Relaxed crystal structures

EuAg4Al (P-6m2), relaxed in r2SCAN:
{"group": "P-6m2", "cell": {"a": 5.727, "c": 4.411}, "sites": [["Eu", "1a", 0, 0, 0], ["Ag", "1c", "1/3", "2/3", 0], ["Ag", "3k", 0.5027, 0.4973, 0.5], ["Al", "1e", "2/3", "1/3", 0]]}

LaNi4Al (P-6m2), relaxed in r2SCAN:
{"group": "P-6m2", "cell": {"a": 5.159, "c": 3.835}, "sites": [["La", "1a", 0, 0, 0], ["Ni", "1c", "1/3", "2/3", 0], ["Ni", "3k", 0.497, 0.503, 0.5], ["Al", "1e", "2/3", "1/3", 0]]}

YNi4Al (Cmmm), relaxed in r2SCAN:
{"group": "Cmmm", "cell": {"a": 4.975, "b": 8.381, "c": 3.978}, "sites": [["Y", "2a", 0, 0, 0], ["Ni", "4i", 0, 0.3313, 0], ["Ni", "4f", 0.25, 0.25, 0.5], ["Al", "2c", 0.5, 0, 0.5]]}

CeNi4Al (Cmmm), relaxed in r2SCAN:
{"group": "Cmmm", "cell": {"a": 5.024, "b": 8.282, "c": 4.048}, "sites": [["Ce", "2a", 0, 0, 0], ["Ni", "4i", 0, 0.3281, 0], ["Ni", "4f", 0.25, 0.25, 0.5], ["Al", "2c", 0.5, 0, 0.5]]}

Ni4AlSi (P-6m2), relaxed in r2SCAN:
{"group": "P-6m2", "cell": {"a": 3.929, "c": 4.908}, "sites": [["Ni", "2g", 0, 0, 0.2469], ["Si", "1c", "1/3", "2/3", 0], ["Ni", "1e", "2/3", "1/3", 0], ["Al", "1f", "2/3", "1/3", 0.5], ["Ni", "1d", "1/3", "2/3", 0.5]]}

Zr4AlSi (P4/mcc), relaxed in r2SCAN:
{"group": "P4/mcc", "cell": {"a": 6.706, "c": 5.388}, "sites": [["Si", "2a", 0, 0, 0.25], ["Al", "2c", 0.5, 0.5, 0.25], ["Zr", "8m", 0.1487, 0.6601, 0]]}

Zr4AlAs (I4mm), relaxed in r2SCAN:
{"group": "I4mm", "cell": {"a": 3.957, "c": 15.569}, "sites": [["Zr", "4b", 0, 0.5, 0], ["Zr", "2a", 0, 0, 0.3155], ["Zr", "2a", 0, 0, 0.6772], ["As", "2a", 0, 0, 0.1362], ["Al", "2a", 0, 0, 0.8591]]}

Sc4AlAs (I4mm), relaxed in r2SCAN:
{"group": "I4mm", "cell": {"a": 4.107, "c": 15.094}, "sites": [["Sc", "4b", 0, 0.5, 0], ["Sc", "2a", 0, 0, 0.3195], ["Sc", "2a", 0, 0, 0.6748], ["As", "2a", 0, 0, 0.1326], ["Al", "2a", 0, 0, 0.8619]]}

Zr4AlAs (I422), relaxed in r2SCAN:
{"group": "I422", "cell": {"a": 6.717, "c": 5.384}, "sites": [["As", "2a", 0, 0, 0], ["Al", "2b", 0, 0, 0.5], ["Zr", "8j", 0.1543, 0.6543, 0.25]]}

Zr4AlAs (P4/mcc), relaxed in r2SCAN:
{"group": "P4/mcc", "cell": {"a": 6.663, "c": 5.492}, "sites": [["As", "2a", 0, 0, 0.25], ["Al", "2c", 0.5, 0.5, 0.25], ["Zr", "8m", 0.1503, 0.6579, 0]]}

Ti4AlAs (I422), relaxed in r2SCAN:
{"group": "I422", "cell": {"a": 6.225, "c": 5.043}, "sites": [["As", "2a", 0, 0, 0], ["Al", "2b", 0, 0, 0.5], ["Ti", "8j", 0.1505, 0.6505, 0.25]]}

Sc4AlAs (I422), relaxed in r2SCAN:
{"group": "I422", "cell": {"a": 6.784, "c": 5.515}, "sites": [["As", "2a", 0, 0, 0], ["Al", "2b", 0, 0, 0.5], ["Sc", "8j", 0.1605, 0.6605, 0.25]]}
